Relaxed structures from a DFT study of these cases, among others:
- gaseous AlFCl2
- the reaction AlCl* + F* + SiCl4(g) → AlCl2* + SiFCl3(g) at the added Al atom (originally bonded to 5 F) on α-AlF3(01-12) with one added AlF3 unit
- the reaction Al* + 3 F* + 2 SiCl4(g) → AlFCl2(g) + 2 SiFCl3(g) at the added Al atom (originally bonded to 5 F) on α-AlF3(01-12) with one added AlF3 unit
- the added Al atom (originally bonded to 5 F) carrying 1 Cl (the surface has 1 F fewer) on α-AlF3(01-12) with one added AlF3 unit
- the added Al atom (originally bonded to 5 F) carrying 2 Cl (the surface has 2 F fewer) on α-AlF3(01-12) with one added AlF3 unit
- the reaction Al* + 3 F* → AlF3(g) at the added Al atom (originally bonded to 5 F) on α-AlF3(01-12) with one added AlF3 unit
- the etch reaction AlF3(s) + 2 HCl(g) → AlFCl2(g) + 2 HF(g) of bulk AlF3 (R-3c)
- the reaction AlCl* + F* + HCl(g) → AlCl2* + HF(g) at the added Al atom (originally bonded to 5 F) on α-AlF3(01-12) with one added AlF3 unit

They can include metastable forms and reference structures, such as a clean host or a free molecule. Learned potentials proposed many of the starting structures, and made any amorphous part.

A slab (Al49Cl2F145), relaxed in r2SCAN+rVV10 with the first 56 atoms held:
196
Lattice="13.872 0 0 0.5614 13.8607 0 0 0 32.5" pbc="T T F"
F 6.68 0.451 6
F 13.616 0.451 6.001
F 3.353 3.916 6
F 10.285 3.914 6.001
F 6.958 7.379 6.001
F 13.898 7.383 6
F 3.633 10.847 6
F 10.57 10.849 6.001
F 1.965 0.369 7.363
F 8.901 0.369 7.363
F 3.991 1.794 7.396
F 10.927 1.794 7.397
F 5.574 3.834 7.363
F 12.509 3.834 7.362
F 0.663 5.26 7.395
F 7.6 5.259 7.396
F 2.246 7.3 7.363
F 9.181 7.299 7.362
F 4.272 8.725 7.396
F 11.207 8.725 7.395
F 5.854 10.765 7.363
F 12.791 10.765 7.363
F 0.944 12.19 7.396
F 7.88 12.19 7.396
Al 0.153 0.141 7.579
Al 7.089 0.141 7.579
Al 3.762 3.606 7.579
Al 10.697 3.606 7.58
Al 0.434 7.072 7.579
Al 7.37 7.071 7.579
Al 4.042 10.536 7.579
Al 10.978 10.537 7.579
Al 3.605 0.18 7.966
Al 10.541 0.18 7.967
Al 0.277 3.646 7.966
Al 7.214 3.645 7.967
Al 3.886 7.111 7.966
Al 10.822 7.111 7.965
Al 0.559 10.576 7.966
Al 7.494 10.576 7.966
F 6.93 1.913 8.076
F 13.866 1.913 8.076
F 2.002 3.298 8.083
F 8.938 3.297 8.086
F 3.603 5.378 8.076
F 10.539 5.378 8.075
F 5.611 6.763 8.085
F 12.546 6.763 8.082
F 7.211 8.843 8.075
F 14.147 8.843 8.077
F 2.283 10.227 8.084
F 9.219 10.228 8.083
F 3.883 12.308 8.076
F 10.819 12.308 8.077
F 5.891 13.693 8.084
F 12.827 13.693 8.084
F 11.037 3.35 9.423
F 0.808 6.827 9.412
F 7.744 6.805 9.427
F 4.416 10.257 9.421
F 11.35 10.27 9.426
F 8.038 13.734 9.422
F 4.096 3.347 9.452
F 1.08 13.77 9.462
F 3.293 0.616 9.606
F 10.249 0.606 9.62
F 13.897 4.038 9.612
F 6.958 4.065 9.625
F 3.563 7.535 9.611
F 10.502 7.534 9.613
F 7.18 10.992 9.618
F 14.121 10.965 9.624
F 4.565 12.391 10.842
F 5.474 0.591 10.855
F 12.408 0.603 10.942
F 7.654 2.007 10.906
F 4.27 5.471 10.868
F 11.205 5.486 10.894
F 5.727 7.522 10.867
F 12.659 7.568 10.889
F 0.942 8.929 10.939
F 7.871 8.941 10.901
F 2.404 10.97 10.894
F 9.337 10.995 10.889
F 11.497 12.409 10.881
F 0.694 2.014 11.042
F 9.082 4.091 10.983
Al 7.221 0.273 11.141
F 2.13 4.051 11.082
Al 0.537 7.204 11.135
Al 7.472 7.198 11.145
Al 4.156 10.66 11.139
Al 11.092 10.675 11.144
Al 0.286 0.253 11.224
Al 3.914 3.727 11.203
Al 10.819 3.737 11.156
Al 3.758 0.261 11.313
Al 4.012 7.195 11.339
Al 10.945 7.219 11.347
Al 10.686 0.28 11.357
Al 7.367 3.734 11.382
Al 0.38 3.759 11.351
Al 0.689 10.657 11.373
Al 7.625 10.672 11.358
F 12.516 3.36 11.491
F 13.967 5.526 11.494
F 3.517 2.011 11.64
F 10.405 2.042 11.628
F 5.643 3.351 11.553
F 7.084 5.499 11.626
F 2.255 6.863 11.596
F 9.191 6.885 11.611
F 3.768 8.963 11.612
F 10.683 8.98 11.613
F 5.871 10.348 11.62
F 12.803 10.337 11.623
F 7.378 12.437 11.618
F 14.314 12.399 11.611
F 2.586 13.771 11.599
F 9.491 13.796 11.61
F 6.893 0.732 12.888
F 3.859 4.206 12.926
F 10.719 4.196 12.941
F 14.1 7.514 12.925
F 7.149 7.649 12.886
F 3.849 11.141 12.884
F 10.788 11.143 12.885
F 0.037 0.561 12.974
F 4.762 13.763 13.011
F 7.717 3.481 13.121
F 0.384 3.798 13.123
F 4.41 6.943 13.05
F 11.325 6.957 13.065
F 1.064 10.358 13.099
F 8.001 10.403 13.085
F 11.613 13.851 13.069
F 2.186 0.632 14.346
F 4.343 2.056 14.287
F 2.344 7.495 14.34
F 9.061 0.633 14.393
F 11.268 2.149 14.371
F 9.288 7.586 14.384
F 4.52 9.058 14.391
F 11.452 9.082 14.41
F 5.987 11.024 14.447
F 8.143 12.533 14.434
Al 7.325 0.409 14.532
F 2.266 3.424 14.486
F 7.864 5.603 14.495
Al 7.548 7.335 14.539
Al 4.249 10.795 14.531
Al 11.184 10.822 14.538
F 12.932 11.013 14.468
F 1.267 12.458 14.451
Al 10.957 3.863 14.629
F 5.763 4.074 14.617
Al 0.622 7.31 14.598
Al 0.419 0.326 14.734
Al 4.017 3.809 14.676
Al 3.923 0.366 14.756
F 0.112 2.076 14.831
Al 10.833 0.398 14.891
Al 0.581 3.766 14.926
Al 4.114 7.296 14.875
Al 11.034 7.349 14.892
Al 0.833 10.764 14.948
Al 7.759 10.779 14.928
Al 7.515 3.843 14.998
F 0.883 5.567 14.971
F 12.576 0.007 15.073
F 5.677 0.076 15.124
F 9.322 3.509 15.105
F 3.768 5.527 15.068
F 10.729 5.55 15.092
F 5.916 7.01 15.106
F 12.832 7.033 15.101
F 7.428 8.982 15.147
F 2.646 10.462 15.136
F 9.554 10.478 15.106
F 4.139 12.477 15.147
F 11.033 12.46 15.147
F 7.203 2.028 15.185
F 12.662 4.092 15.151
F 0.531 8.954 15.172
F 3.594 0.949 16.412
F 3.716 3.358 16.403
F 3.76 7.742 16.44
F 10.523 0.892 16.452
F 10.737 7.746 16.48
F 0.545 11.137 16.541
F 7.47 11.203 16.509
F 1.172 3.422 16.613
F 7.369 4.226 16.606
Cl 0.922 0.48 16.992
Al 2.491 2.222 17.157
Cl 2.783 2.413 19.196

A slab (Al49Cl2F145), relaxed in r2SCAN+rVV10 with the first 56 atoms held:
196
Lattice="13.872 0 0 0.5614 13.8607 0 0 0 32.5" pbc="T T F"
F 6.68 0.451 6
F 13.616 0.451 6.001
F 3.353 3.916 6
F 10.285 3.914 6.001
F 6.958 7.379 6.001
F 13.898 7.383 6
F 3.633 10.847 6
F 10.57 10.849 6.001
F 1.965 0.369 7.363
F 8.901 0.369 7.363
F 3.991 1.794 7.396
F 10.927 1.794 7.397
F 5.574 3.834 7.363
F 12.509 3.834 7.362
F 0.663 5.26 7.395
F 7.6 5.259 7.396
F 2.246 7.3 7.363
F 9.181 7.299 7.362
F 4.272 8.725 7.396
F 11.207 8.725 7.395
F 5.854 10.765 7.363
F 12.791 10.765 7.363
F 0.944 12.19 7.396
F 7.88 12.19 7.396
Al 0.153 0.141 7.579
Al 7.089 0.141 7.579
Al 3.762 3.606 7.579
Al 10.697 3.606 7.58
Al 0.434 7.072 7.579
Al 7.37 7.071 7.579
Al 4.042 10.536 7.579
Al 10.978 10.537 7.579
Al 3.605 0.18 7.966
Al 10.541 0.18 7.967
Al 0.277 3.646 7.966
Al 7.214 3.645 7.967
Al 3.886 7.111 7.966
Al 10.822 7.111 7.965
Al 0.559 10.576 7.966
Al 7.494 10.576 7.966
F 6.93 1.913 8.076
F 13.866 1.913 8.076
F 2.002 3.298 8.083
F 8.938 3.297 8.086
F 3.603 5.378 8.076
F 10.539 5.378 8.075
F 5.611 6.763 8.085
F 12.546 6.763 8.082
F 7.211 8.843 8.075
F 14.147 8.843 8.077
F 2.283 10.227 8.084
F 9.219 10.228 8.083
F 3.883 12.308 8.076
F 10.819 12.308 8.077
F 5.891 13.693 8.084
F 12.827 13.693 8.084
F 11.071 3.343 9.426
F 4.138 3.362 9.42
F 0.804 6.801 9.424
F 7.743 6.807 9.43
F 4.399 10.295 9.44
F 11.335 10.273 9.421
F 8.045 13.729 9.414
F 1.078 13.76 9.467
F 3.267 0.579 9.602
F 10.251 0.606 9.621
F 6.894 4.069 9.615
F 13.841 4.052 9.621
F 3.578 7.485 9.624
F 10.508 7.533 9.616
F 7.212 10.999 9.617
F 14.132 11.017 9.605
F 5.466 0.605 10.804
F 0.668 2.015 10.95
F 7.606 2.014 10.878
F 2.122 4.094 10.897
F 9.056 4.065 10.874
F 11.204 5.484 10.888
F 5.735 7.514 10.9
F 12.667 7.534 10.893
F 0.948 8.941 10.861
F 7.911 8.94 10.903
F 9.346 11.007 10.931
F 11.489 12.415 10.891
F 12.402 0.608 10.953
F 4.283 5.47 10.958
F 2.412 10.993 10.967
F 4.567 12.406 10.98
Al 7.208 0.273 11.125
Al 3.87 3.74 11.143
Al 10.807 3.744 11.144
Al 0.55 7.205 11.142
Al 11.092 10.673 11.141
Al 0.283 0.275 11.229
Al 7.487 7.204 11.151
Al 4.173 10.644 11.189
Al 3.751 0.299 11.304
Al 7.344 3.74 11.347
Al 0.679 10.671 11.322
Al 10.681 0.285 11.365
Al 0.406 3.748 11.366
Al 4.019 7.199 11.381
Al 10.951 7.212 11.354
Al 7.631 10.671 11.365
F 3.453 2.056 11.528
F 10.414 2.048 11.619
F 5.591 3.399 11.605
F 12.52 3.428 11.618
F 7.097 5.501 11.622
F 14.015 5.514 11.613
F 2.26 6.868 11.625
F 9.201 6.876 11.62
F 3.748 8.936 11.571
F 10.693 8.975 11.618
F 5.904 10.295 11.56
F 12.797 10.33 11.551
F 7.366 12.441 11.61
F 14.309 12.423 11.623
F 2.582 13.805 11.64
F 9.483 13.814 11.605
F 6.9 0.733 12.868
F 3.567 4.09 12.922
F 10.48 4.209 12.882
F 7.175 7.667 12.894
F 14.128 7.679 12.885
F 4 10.904 12.932
F 10.867 11.135 12.901
F 4.281 0.298 12.995
F 0.027 0.67 12.99
F 0.882 10.342 13.049
F 11.045 0.016 13.087
F 0.789 3.496 13.082
F 7.733 3.463 13.068
F 11.328 6.937 13.077
F 4.388 6.988 13.122
F 7.963 10.43 13.106
F 2.175 0.83 14.317
F 9.038 0.655 14.42
F 11.181 2.159 14.446
F 5.698 4.075 14.367
F 12.625 4.134 14.399
F 0.932 5.612 14.395
F 7.854 5.607 14.413
F 9.315 7.568 14.45
F 11.483 9.077 14.386
F 1.172 12.46 14.351
Al 7.303 0.414 14.52
Al 10.889 3.892 14.533
Al 0.643 7.334 14.536
Al 7.57 7.348 14.547
F 2.384 7.579 14.499
F 8.146 12.546 14.458
F 3.908 12.581 14.52
Al 3.959 3.9 14.592
F 4.607 9.078 14.636
Al 11.167 10.804 14.568
F 5.986 11.12 14.584
Al 0.44 0.39 14.728
Al 4.245 10.825 14.724
F 12.922 11.023 14.749
Al 3.872 0.399 14.756
F 2.543 10.339 14.807
Al 0.831 10.743 14.835
Al 10.816 0.403 14.923
F 4.255 2.164 14.869
Al 0.507 3.874 14.911
Al 7.461 3.862 14.897
Al 11.087 7.331 14.912
Al 4.16 7.35 14.999
Al 7.743 10.8 14.971
F 5.64 0.08 15.082
F 12.593 0.074 15.113
F 0.198 2.107 15.134
F 7.145 2.053 15.126
F 2.315 3.597 15.129
F 9.257 3.565 15.108
F 10.757 5.537 15.149
F 5.962 7 15.149
F 12.883 7.003 15.089
F 9.549 10.454 15.097
F 11.012 12.462 15.123
F 3.859 5.535 15.162
F 0.461 8.98 15.166
F 7.433 8.997 15.152
F 1.668 13.802 16.363
F 3.515 0.103 16.48
F 10.494 0.795 16.507
F 0.209 4.337 16.482
F 7.117 4.267 16.472
F 10.834 7.791 16.49
F 3.973 11.364 16.502
F 3.837 7.653 16.601
F 7.574 11.212 16.572
Cl 1.036 11.179 17.051
Al 2.897 12.695 17.138
Cl 3.076 12.94 19.183

A slab (Al49Cl2F145), relaxed in r2SCAN+rVV10 with the first 56 atoms held:
196
Lattice="13.872 0 0 0.5614 13.8607 0 0 0 32.5" pbc="T T F"
F 6.68 0.451 6
F 13.616 0.451 6.001
F 3.353 3.916 6
F 10.285 3.914 6.001
F 6.958 7.379 6.001
F 13.898 7.383 6
F 3.633 10.847 6
F 10.57 10.849 6.001
F 1.965 0.369 7.363
F 8.901 0.369 7.363
F 3.991 1.794 7.396
F 10.927 1.794 7.397
F 5.574 3.834 7.363
F 12.509 3.834 7.362
F 0.663 5.26 7.395
F 7.6 5.259 7.396
F 2.246 7.3 7.363
F 9.181 7.299 7.362
F 4.272 8.725 7.396
F 11.207 8.725 7.395
F 5.854 10.765 7.363
F 12.791 10.765 7.363
F 0.944 12.19 7.396
F 7.88 12.19 7.396
Al 0.153 0.141 7.579
Al 7.089 0.141 7.579
Al 3.762 3.606 7.579
Al 10.697 3.606 7.58
Al 0.434 7.072 7.579
Al 7.37 7.071 7.579
Al 4.042 10.536 7.579
Al 10.978 10.537 7.579
Al 3.605 0.18 7.966
Al 10.541 0.18 7.967
Al 0.277 3.646 7.966
Al 7.214 3.645 7.967
Al 3.886 7.111 7.966
Al 10.822 7.111 7.965
Al 0.559 10.576 7.966
Al 7.494 10.576 7.966
F 6.93 1.913 8.076
F 13.866 1.913 8.076
F 2.002 3.298 8.083
F 8.938 3.297 8.086
F 3.603 5.378 8.076
F 10.539 5.378 8.075
F 5.611 6.763 8.085
F 12.546 6.763 8.082
F 7.211 8.843 8.075
F 14.147 8.843 8.077
F 2.283 10.227 8.084
F 9.219 10.228 8.083
F 3.883 12.308 8.076
F 10.819 12.308 8.077
F 5.891 13.693 8.084
F 12.827 13.693 8.084
F 4.142 3.337 9.423
F 11.074 3.343 9.426
F 0.811 6.801 9.419
F 7.746 6.807 9.425
F 4.424 10.264 9.42
F 11.352 10.271 9.423
F 8.037 13.734 9.42
F 1.08 13.754 9.458
F 3.284 0.62 9.603
F 10.245 0.604 9.62
F 6.898 4.069 9.616
F 13.839 4.053 9.618
F 3.574 7.531 9.616
F 10.506 7.532 9.615
F 7.18 10.999 9.615
F 14.117 10.997 9.614
F 5.466 0.604 10.843
F 12.402 0.601 10.942
F 0.673 2.01 10.936
F 7.604 2.018 10.888
F 2.133 4.058 10.875
F 9.062 4.067 10.877
F 4.274 5.477 10.891
F 11.208 5.483 10.886
F 5.735 7.526 10.882
F 12.67 7.53 10.876
F 0.948 8.939 10.866
F 7.881 8.949 10.888
F 2.414 10.987 10.871
F 9.341 10.995 10.881
F 4.57 12.408 10.862
F 11.491 12.413 10.886
Al 7.213 0.278 11.135
Al 3.88 3.738 11.137
Al 10.815 3.743 11.145
Al 0.55 7.206 11.136
Al 7.488 7.209 11.143
Al 4.161 10.669 11.134
Al 11.097 10.674 11.141
Al 0.282 0.269 11.217
Al 3.753 0.279 11.308
Al 0.697 10.666 11.347
Al 10.684 0.282 11.362
Al 0.414 3.743 11.357
Al 7.352 3.748 11.351
Al 4.021 7.208 11.353
Al 10.958 7.212 11.352
Al 7.63 10.678 11.353
F 3.507 2.035 11.616
F 10.421 2.047 11.615
F 5.598 3.42 11.612
F 12.53 3.427 11.618
F 7.099 5.51 11.617
F 14.034 5.511 11.601
F 2.269 6.885 11.61
F 9.203 6.888 11.613
F 3.776 8.971 11.615
F 10.704 8.974 11.612
F 12.812 10.343 11.605
F 5.877 10.352 11.611
F 7.376 12.444 11.612
F 14.325 12.418 11.623
F 2.585 13.795 11.612
F 9.483 13.819 11.61
F 6.887 0.739 12.881
F 3.571 4.178 12.885
F 10.494 4.209 12.88
F 7.179 7.674 12.88
F 14.116 7.669 12.873
F 3.863 11.142 12.871
F 10.779 11.135 12.875
F 4.226 0.022 13.018
F 0.037 0.68 12.965
F 11.038 0.006 13.079
F 0.821 3.519 13.069
F 7.739 3.475 13.072
F 4.409 6.927 13.07
F 11.343 6.943 13.072
F 1.098 10.352 13.053
F 8 10.414 13.079
F 2.199 0.683 14.311
F 1.252 12.491 14.321
F 9.046 0.629 14.435
F 11.188 2.153 14.421
F 5.716 4.101 14.393
F 12.649 4.127 14.404
F 0.943 5.623 14.423
F 7.865 5.612 14.421
F 2.399 7.573 14.412
F 9.328 7.567 14.422
F 4.547 9.069 14.38
F 11.473 9.077 14.416
F 12.939 11.026 14.372
F 8.117 12.547 14.423
Al 7.313 0.421 14.528
F 4.278 2.146 14.547
Al 3.976 3.908 14.538
Al 10.911 3.886 14.529
Al 0.652 7.356 14.526
Al 7.588 7.351 14.53
Al 4.251 10.797 14.524
Al 11.201 10.815 14.523
F 5.99 11.032 14.46
Al 0.436 0.367 14.704
Al 3.898 0.382 14.773
Al 10.834 0.395 14.921
Al 0.537 3.872 14.905
Al 7.484 3.87 14.909
Al 4.159 7.341 14.909
Al 11.096 7.332 14.918
Al 0.832 10.804 14.882
Al 7.768 10.791 14.929
F 5.657 0.117 15.13
F 12.598 0.072 15.073
F 0.244 2.104 15.065
F 7.168 2.064 15.127
F 2.36 3.568 15.116
F 9.277 3.568 15.107
F 3.857 5.543 15.143
F 10.779 5.533 15.134
F 5.959 7.029 15.096
F 12.895 7.029 15.095
F 0.528 8.999 15.127
F 7.459 8.995 15.14
F 2.64 10.482 15.106
F 9.564 10.493 15.089
F 4.12 12.49 15.053
F 11.067 12.45 15.14
F 0.967 0.073 16.418
F 3.502 0.682 16.493
F 10.524 0.818 16.498
F 0.255 4.292 16.488
F 7.147 4.268 16.486
F 3.876 7.774 16.486
F 10.804 7.753 16.497
F 0.506 11.228 16.455
F 7.488 11.22 16.509
Al 2.237 0.109 17.632
Cl 3.366 12.045 18.172
Cl 1.877 1.649 18.959

A slab (Al49Cl2F145), relaxed in r2SCAN+rVV10 with the first 56 atoms held:
196
Lattice="13.872 0 0 0.5614 13.8607 0 0 0 32.5" pbc="T T F"
F 6.68 0.451 6
F 13.616 0.451 6.001
F 3.353 3.916 6
F 10.285 3.914 6.001
F 6.958 7.379 6.001
F 13.898 7.383 6
F 3.633 10.847 6
F 10.57 10.849 6.001
F 1.965 0.369 7.363
F 8.901 0.369 7.363
F 3.991 1.794 7.396
F 10.927 1.794 7.397
F 5.574 3.834 7.363
F 12.509 3.834 7.362
F 0.663 5.26 7.395
F 7.6 5.259 7.396
F 2.246 7.3 7.363
F 9.181 7.299 7.362
F 4.272 8.725 7.396
F 11.207 8.725 7.395
F 5.854 10.765 7.363
F 12.791 10.765 7.363
F 0.944 12.19 7.396
F 7.88 12.19 7.396
Al 0.153 0.141 7.579
Al 7.089 0.141 7.579
Al 3.762 3.606 7.579
Al 10.697 3.606 7.58
Al 0.434 7.072 7.579
Al 7.37 7.071 7.579
Al 4.042 10.536 7.579
Al 10.978 10.537 7.579
Al 3.605 0.18 7.966
Al 10.541 0.18 7.967
Al 0.277 3.646 7.966
Al 7.214 3.645 7.967
Al 3.886 7.111 7.966
Al 10.822 7.111 7.965
Al 0.559 10.576 7.966
Al 7.494 10.576 7.966
F 6.93 1.913 8.076
F 13.866 1.913 8.076
F 2.002 3.298 8.083
F 8.938 3.297 8.086
F 3.603 5.378 8.076
F 10.539 5.378 8.075
F 5.611 6.763 8.085
F 12.546 6.763 8.082
F 7.211 8.843 8.075
F 14.147 8.843 8.077
F 2.283 10.227 8.084
F 9.219 10.228 8.083
F 3.883 12.308 8.076
F 10.819 12.308 8.077
F 5.891 13.693 8.084
F 12.827 13.693 8.084
F 11.051 3.347 9.421
F 0.809 6.817 9.414
F 7.744 6.805 9.426
F 4.418 10.253 9.419
F 11.353 10.272 9.425
F 8.042 13.732 9.419
F 4.108 3.349 9.456
F 1.078 13.763 9.462
F 3.29 0.618 9.603
F 10.254 0.608 9.621
F 6.935 4.064 9.623
F 13.868 4.061 9.607
F 3.566 7.525 9.616
F 10.499 7.538 9.611
F 7.18 10.995 9.617
F 14.12 10.981 9.621
F 5.475 0.591 10.847
F 4.567 12.389 10.833
F 7.642 2.011 10.895
F 9.074 4.085 10.944
F 4.269 5.467 10.9
F 11.203 5.49 10.885
F 5.727 7.519 10.872
F 12.659 7.557 10.875
F 0.943 8.938 10.911
F 7.873 8.942 10.893
F 2.408 10.977 10.886
F 9.341 10.996 10.882
F 11.501 12.413 10.881
F 12.412 0.609 10.95
F 0.684 2.016 10.986
F 2.131 4.053 11.014
Al 7.224 0.275 11.136
Al 10.813 3.743 11.146
Al 0.538 7.21 11.131
Al 7.474 7.2 11.144
Al 4.159 10.659 11.134
Al 11.096 10.679 11.143
Al 0.291 0.263 11.226
Al 3.903 3.725 11.212
Al 3.761 0.258 11.304
Al 0.389 3.757 11.33
Al 4.012 7.195 11.349
Al 10.946 7.221 11.345
Al 10.691 0.284 11.359
Al 7.361 3.738 11.375
Al 0.692 10.667 11.366
Al 7.629 10.673 11.353
F 12.516 3.393 11.53
F 13.987 5.526 11.54
F 3.513 2.005 11.634
F 10.411 2.047 11.623
F 5.632 3.371 11.586
F 7.09 5.502 11.624
F 2.253 6.875 11.604
F 9.194 6.889 11.612
F 3.771 8.963 11.613
F 10.691 8.983 11.613
F 5.875 10.349 11.615
F 12.807 10.342 11.619
F 7.383 12.438 11.615
F 14.318 12.412 11.623
F 2.589 13.775 11.599
F 9.495 13.803 11.609
F 6.905 0.738 12.877
F 10.642 4.211 12.916
F 14.092 7.589 12.899
F 7.151 7.656 12.884
F 3.853 11.136 12.877
F 10.787 11.148 12.881
F 0.067 0.615 12.982
F 3.763 4.165 12.951
F 4.774 13.754 12.996
F 11.064 -0.001 13.072
F 7.733 3.482 13.107
F 0.518 3.68 13.081
F 4.404 6.937 13.063
F 11.333 6.959 13.064
F 1.077 10.371 13.088
F 8.012 10.396 13.076
F 4.352 2.046 14.288
F 2.215 0.647 14.354
F 9.078 0.645 14.4
F 11.254 2.166 14.373
F 2.352 7.534 14.358
F 9.294 7.599 14.381
F 4.528 9.054 14.405
F 11.462 9.091 14.409
F 5.996 11.021 14.421
F 12.938 11.032 14.438
F 1.28 12.485 14.436
F 8.176 12.532 14.402
Al 7.347 0.408 14.517
F 7.869 5.609 14.479
Al 7.554 7.342 14.537
Al 4.256 10.788 14.523
Al 11.193 10.831 14.533
Al 10.918 3.881 14.593
F 5.757 4.081 14.559
Al 0.62 7.354 14.561
Al 3.954 0.346 14.738
Al 0.45 0.355 14.745
F 2.265 3.394 14.664
Al 4.02 3.792 14.707
F 0.88 5.597 14.747
Al 10.853 0.408 14.897
F 0.123 2.102 14.917
Al 0.556 3.81 14.888
Al 4.117 7.289 14.889
Al 11.04 7.357 14.892
Al 0.837 10.791 14.934
Al 7.768 10.787 14.913
Al 7.501 3.849 14.977
F 12.644 4.152 14.952
F 5.706 0.048 15.09
F 12.604 0.033 15.08
F 9.303 3.517 15.113
F 3.767 5.514 15.09
F 10.706 5.562 15.092
F 5.924 7.008 15.106
F 12.844 7.048 15.102
F 7.434 8.99 15.146
F 2.647 10.472 15.128
F 9.563 10.486 15.104
F 4.152 12.467 15.13
F 11.051 12.469 15.146
F 7.196 2.03 15.166
F 0.522 8.986 15.16
F 3.711 0.871 16.42
F 10.548 0.887 16.461
F 3.836 3.291 16.452
F 3.781 7.731 16.458
F 10.745 7.754 16.48
F 0.53 11.172 16.521
F 7.465 11.234 16.485
F 7.318 4.239 16.58
Cl 1.031 0.448 17.003
Cl 0.988 3.776 17.136
Al 2.678 2.113 17.244
F 3.04 2.091 18.832
